Relaxed surfaces of Pr2TiO5 (Pnma)

Miller indices refer to the conventional cell with roughly a = 10.9 Å, b = 3.9 Å, c = 11.5 Å. A slab's termination, or an adsorbate's site, needn't be the most stable one. Unless it was free, the lattice is the bulk crystal's, which may come from another functional.

A (210) slab (80 O, 32 Pr and 16 Ti atoms), relaxed in r2SCAN:
128
Lattice="11.5312 0 0 0 13.3502 0 0 0 26.8541" pbc="T T F"
O 2.955 1.763 7.695
O 2.811 8.438 7.695
O 7.2 1.648 7.923
O 10.097 8.323 7.923
O 11.233 1.408 7.955
O 6.063 8.083 7.955
O 7.915 4.664 8.097
O 1.166 5.064 8.107
O 9.382 11.339 8.097
O 4.599 11.739 8.107
Ti 1.422 1.193 8.525
Ti 4.344 7.868 8.525
Pr 5.111 0.638 8.61
Pr 3.168 4.016 8.633
Pr 0.654 7.313 8.61
Pr 2.598 10.691 8.633
Pr 9.006 0.3 8.743
Pr 8.291 6.975 8.743
Ti 7.285 3.243 8.941
Pr 10.855 3.797 8.864
Ti 10.012 9.918 8.941
Pr 6.442 10.472 8.864
O 5.373 3.069 9.244
O 0.392 9.744 9.244
O 3.941 6.295 9.32
O 1.825 12.97 9.32
O 8.938 2.533 9.617
O 10.322 6.02 9.59
O 8.359 9.208 9.617
O 6.975 12.695 9.59
O 1.406 2.612 9.717
O 4.36 9.287 9.717
O 4.573 0.662 10.941
O 1.192 7.337 10.941
O 7.207 3.967 10.987
O 3.102 4.057 10.962
O 10.09 10.642 10.987
O 2.663 10.732 10.962
O 9.615 0.252 11.124
O 7.682 6.927 11.124
O 11.131 3.682 11.22
O 6.166 10.357 11.22
Ti 1.431 3.387 11.602
Ti 4.335 10.063 11.602
Pr 5.152 2.918 11.719
Pr 3.259 6.341 11.7
Pr 0.614 9.593 11.719
Pr 2.507 13.016 11.7
Pr 10.859 6.039 11.945
Pr 6.438 12.714 11.945
Pr 8.996 2.563 11.963
Pr 8.301 9.238 11.963
Ti 7.235 5.525 12.128
Ti 10.062 12.2 12.128
O 5.387 5.277 12.426
O 0.378 11.952 12.426
O 1.798 1.936 12.54
O 3.968 8.611 12.54
O 6.956 1.595 12.725
O 10.34 8.27 12.725
O 8.887 4.837 12.768
O 1.41 4.924 12.754
O 8.409 11.512 12.768
O 4.356 11.599 12.754
O 4.575 2.912 14.129
O 3.122 6.345 14.086
O 7.175 6.258 14.1
O 1.191 9.587 14.129
O 10.122 12.933 14.1
O 2.644 13.021 14.086
O 9.734 2.571 14.314
O 7.563 9.246 14.314
O 11.153 5.905 14.428
O 6.144 12.58 14.428
Ti 1.469 5.657 14.726
Ti 4.296 12.332 14.726
Pr 2.536 1.944 14.891
Pr 5.094 5.143 14.909
Pr 3.23 8.619 14.891
Pr 0.672 11.818 14.909
Pr 6.379 1.589 15.135
Pr 10.918 8.264 15.135
Pr 9.024 4.841 15.155
Pr 8.273 11.516 15.155
Ti 10.101 1.119 15.252
Ti 7.196 7.795 15.252
O 0.4 0.825 15.635
O 5.366 7.5 15.635
O 1.917 4.255 15.73
O 3.849 10.93 15.73
O 8.429 0.45 15.892
O 4.324 0.54 15.867
O 6.958 3.845 15.913
O 8.868 7.125 15.892
O 1.441 7.215 15.867
O 10.339 10.52 15.913
O 10.126 1.895 17.138
O 7.171 8.57 17.138
O 2.593 1.974 17.237
O 3.172 8.649 17.237
O 4.556 5.162 17.265
O 1.21 11.837 17.265
O 9.707 4.887 17.534
O 7.59 11.562 17.534
O 6.158 1.438 17.61
O 11.139 8.113 17.61
Ti 4.247 1.264 17.913
Ti 1.519 7.939 17.913
Pr 0.676 0.71 17.99
Pr 5.089 7.385 17.99
Pr 2.525 4.207 18.111
Pr 3.24 10.882 18.111
Pr 8.364 0.491 18.221
Pr 6.42 3.869 18.244
Pr 8.933 7.166 18.221
Pr 10.877 10.544 18.244
Ti 10.109 3.314 18.329
Ti 7.188 9.989 18.329
O 6.932 6.118 18.747
O 10.365 12.793 18.747
O 2.149 6.518 18.757
O 3.616 13.194 18.757
O 4.331 2.859 18.931
O 0.298 3.099 18.899
O 1.435 9.534 18.931
O 5.468 9.774 18.899
O 8.576 2.744 19.159
O 8.721 9.419 19.159

A (110) slab (60 O, 24 Pr and 12 Ti atoms), relaxed in r2SCAN:
96
Lattice="11.537 0 0 0 11.5312 0 0 0 26.5858" pbc="T T F"
O 7.343 1.197 7.932
O 7.413 7.476 8.045
Pr 8.498 3.202 8.349
O 4.029 2.823 8.546
O 9.588 5.417 8.468
O 9.962 8.755 8.549
Pr 8.801 10.94 8.451
Ti 9.02 7.166 8.672
O 4.399 6.046 8.761
O 4.198 10.145 8.803
O 10.033 1.449 8.858
Pr 5.369 0.679 9.129
Ti 4.815 4.327 9.22
Pr 5.616 8.299 9.251
O 6.552 3.887 9.54
O 6.933 10.336 9.666
O 1.305 9.667 9.78
O 1.023 4.559 9.942
Pr 2.123 2.56 10.071
Ti 2.934 10.094 10.23
Pr 2.44 6.376 10.283
O 3.256 0.453 10.453
O 9.115 3.156 10.539
O 9.132 7.146 10.544
O 9.596 11.116 10.631
Ti 10.01 1.455 10.745
O 3.715 8.372 10.668
O 3.839 4.322 10.778
Pr 10.508 5.124 10.9
Pr 10.847 8.982 10.876
O 0.103 1.838 11.331
O 6.005 1.186 11.373
O 0.429 6.986 11.491
O 6.354 7.69 11.534
Pr 7.131 3.259 11.899
Pr 7.533 10.865 11.991
Ti 7.953 7.222 12.186
O 2.705 2.662 12.334
O 8.322 5.379 12.282
O 2.837 10.146 12.336
O 8.8 1.42 12.43
O 8.873 8.863 12.411
O 3.171 6.156 12.508
Pr 4.07 0.667 12.779
Ti 3.532 4.312 12.811
Pr 4.417 8.32 12.939
O 11.069 4.596 13.235
O 11.501 9.651 13.209
O 5.152 3.886 13.377
O 5.585 10.361 13.351
Pr 0.699 2.554 13.647
Pr 1.047 6.432 13.807
Ti 1.584 10.077 13.775
O 1.946 0.39 14.078
O 7.78 3.097 14.175
O 7.853 7.186 14.156
O 2.28 4.38 14.25
O 2.411 8.427 14.252
O 8.331 11.145 14.304
Ti 8.7 1.456 14.4
Pr 9.121 5.099 14.594
Pr 9.522 9.025 14.687
O 4.688 1.221 15.094
O 10.299 1.924 15.052
O 10.649 6.952 15.213
O 5.013 7.604 15.254
Pr 5.806 3.217 15.71
Pr 6.145 10.89 15.686
Ti 6.644 7.22 15.841
O 1.277 10.087 15.807
O 1.402 2.606 15.918
O 7.522 1.381 16.042
O 7.057 5.35 15.954
O 7.538 8.921 16.046
O 1.861 6.219 16.133
Pr 2.676 0.61 16.303
Ti 2.182 4.328 16.356
Pr 2.993 8.326 16.515
O 4.093 10.324 16.644
O 3.811 3.902 16.806
O 9.721 4.571 16.92
O 10.101 9.653 17.045
Pr 11.038 2.533 17.335
Ti 0.302 10.093 17.366
Pr 11.285 6.444 17.457
O 6.62 7.215 17.728
O 0.717 0.28 17.825
O 0.918 4.379 17.783
Ti 7.633 1.401 17.914
O 6.691 2.99 18.037
O 1.088 8.589 18.04
Pr 7.852 5.175 18.134
O 7.065 11.182 18.118
Pr 8.155 8.968 18.237
O 9.24 1.71 18.541
O 9.311 6.963 18.654

A (010) slab (60 O, 24 Pr and 12 Ti atoms), relaxed in r2SCAN:
96
Lattice="10.8655 0 0 0 11.5312 0 0 0 27.1952" pbc="T T F"
O 7.98 2.994 7.657
O 8.474 11.21 7.713
O 10.638 1.912 7.918
Pr 9.332 5.142 7.943
O 0.01 6.955 7.925
O 8.077 7.162 7.904
Pr 9.612 8.93 7.928
Ti 8.942 1.455 8.029
O 2.794 8.608 9.545
O 2.359 0.309 9.617
Pr 1.174 2.501 9.711
Pr 6.619 3.174 9.712
O 2.754 4.337 9.746
O 10.725 4.57 9.701
O 7.873 5.297 9.731
Pr 1.494 6.442 9.669
Ti 7.428 7.186 9.707
O 0.134 9.7 9.725
O 8.387 1.421 9.809
O 5.742 7.526 9.829
O 8.307 8.918 9.783
Pr 6.994 10.943 9.814
O 5.523 1.195 9.947
Ti 1.886 10.12 9.978
O 5.157 3.908 11.547
Ti 3.415 4.32 11.504
Pr 4.265 8.29 11.515
Pr 3.958 0.664 11.6
O 7.956 3.104 11.643
O 3.018 6.175 11.635
O 0.166 6.952 11.591
O 10.62 1.914 11.667
O 2.529 2.626 11.688
Pr 9.401 5.094 11.685
O 8.096 7.149 11.657
Pr 9.749 8.986 11.717
O 2.457 10.133 11.732
O 5.53 10.313 11.654
O 8.447 11.144 11.664
Ti 8.897 1.461 11.784
Ti 7.414 7.202 13.485
O 5.689 7.63 13.491
O 2.401 0.398 13.619
O 5.34 1.18 13.584
O 8.328 1.41 13.601
Pr 1.126 2.518 13.626
Pr 6.558 3.248 13.569
O 2.895 4.356 13.594
O 10.773 4.585 13.611
O 7.834 5.367 13.576
Pr 1.514 6.426 13.573
O 2.903 8.435 13.576
O 8.336 8.862 13.619
Pr 6.946 10.871 13.622
O 0.256 9.667 13.704
Ti 1.981 10.095 13.71
Ti 3.464 4.305 15.411
Pr 3.968 0.672 15.51
O 7.962 3.139 15.507
O 5.188 3.852 15.529
O 3.014 6.153 15.531
O 0.098 6.983 15.541
O 7.89 7.163 15.464
Pr 4.317 8.311 15.478
O 2.663 10.147 15.538
O 10.59 1.857 15.649
O 2.523 2.662 15.552
Pr 9.391 5.102 15.595
O 5.599 10.345 15.604
O 8.451 11.122 15.56
Ti 8.847 1.446 15.691
Pr 9.698 9.007 15.68
O 0.09 4.57 17.248
Ti 7.319 7.177 17.217
O 8.187 1.428 17.449
O 2.954 4.345 17.387
Pr 1.561 6.354 17.382
O 2.874 8.378 17.412
O 0.309 9.771 17.366
O 2.44 0.469 17.464
O 5.292 1.195 17.494
Pr 1.187 2.592 17.483
Pr 6.607 3.265 17.484
O 5.567 7.597 17.471
Ti 1.995 10.111 17.488
Pr 6.927 10.855 17.526
O 7.791 5.457 17.578
O 8.227 8.689 17.65
Ti 3.509 4.311 19.166
Pr 3.9 0.624 19.252
O 5.206 3.854 19.277
Pr 4.179 8.366 19.267
O 2.644 10.135 19.291
O 5.443 10.342 19.27
O 2.547 2.772 19.538
O 3.041 6.087 19.482
